Relaxed structures: In0.5Al0.1875Ga0.3125As/In0.5Al0.25Ga0.25As on InP(001)

Each layer is strained to the substrate's lattice, and an alloy is one quasirandom cell.

A superlattice of the two layers (Al9As48Ga11In28), relaxed in r2SCAN:
96
Lattice="8.3226 0 0 0 8.3226 0 0 0 35.0998" pbc="T T T"
In 8.28 8.274 0.748
Ga 4.201 4.2 0.763
In 8.287 4.194 0.797
In 4.198 8.284 0.799
As 2.197 4.188 2.159
As 6.126 4.257 2.281
As 2.064 8.308 2.271
As 6.254 8.223 2.394
In 2.124 2.122 3.75
In 6.209 2.113 3.785
In 2.119 6.21 3.793
Al 6.208 6.206 3.766
As 8.211 6.129 5.166
As 0.013 2.186 5.274
As 4.277 6.242 5.28
As 4.157 2.075 5.384
Ga 4.191 4.187 6.665
Ga 8.288 4.191 6.653
Ga 4.196 8.29 6.678
In 8.289 8.289 6.66
As 2.075 4.27 7.953
As 6.241 4.167 8.059
As 2.186 8.216 8.06
As 6.136 0.004 8.166
In 2.11 2.116 9.447
Al 2.113 6.208 9.44
Al 6.214 6.215 9.45
Ga 6.204 2.121 9.453
As 0.003 6.25 10.711
As 8.211 2.068 10.831
As 4.163 6.125 10.82
As 4.267 2.189 10.938
Ga 4.202 4.196 12.339
In 8.289 4.197 12.316
In 4.194 8.284 12.315
In 8.277 8.281 12.357
As 2.178 4.152 13.712
As 2.094 0.013 13.834
As 6.151 4.279 13.828
As 6.213 8.206 13.951
In 6.209 2.119 15.31
In 2.12 6.205 15.313
Al 6.204 6.204 15.342
In 2.129 2.124 15.352
As 8.228 6.211 16.704
As 8.311 2.095 16.827
As 4.257 6.152 16.827
As 4.191 2.173 16.949
Ga 4.202 4.201 18.312
In 8.288 4.195 18.346
In 4.198 8.286 18.35
In 8.28 8.276 18.3
As 2.198 4.19 19.709
As 6.127 4.257 19.829
As 2.065 8.31 19.823
As 6.254 8.224 19.946
In 2.123 2.127 21.301
In 6.206 2.116 21.336
In 2.121 6.211 21.344
Al 6.207 6.204 21.316
As 8.212 6.13 22.715
As 0.012 2.187 22.824
As 4.281 6.248 22.834
As 4.155 2.08 22.939
Ga 4.19 4.193 24.215
Ga 8.287 4.192 24.203
Al 4.191 8.297 24.223
In 8.285 8.289 24.212
As 2.074 4.271 25.504
As 6.241 4.169 25.609
As 2.185 8.215 25.605
As 6.128 0.006 25.713
In 2.109 2.115 26.995
Ga 6.207 2.121 27.003
Al 2.11 6.211 26.99
Al 6.215 6.219 26.999
As 0.002 6.248 28.263
As 8.212 2.068 28.382
As 4.162 6.125 28.368
As 4.267 2.188 28.487
Ga 4.201 4.196 29.887
In 8.289 4.195 29.868
In 4.193 8.283 29.865
In 8.277 8.28 29.906
As 2.178 4.152 31.262
As 2.094 0.013 31.384
As 6.149 4.278 31.377
As 6.212 8.205 31.501
In 2.129 2.123 32.902
In 6.208 2.118 32.859
In 2.12 6.204 32.862
Al 6.204 6.203 32.89
As 8.227 6.209 34.252
As 8.31 2.095 34.376
As 4.257 6.15 34.377
As 4.191 2.172 34.499
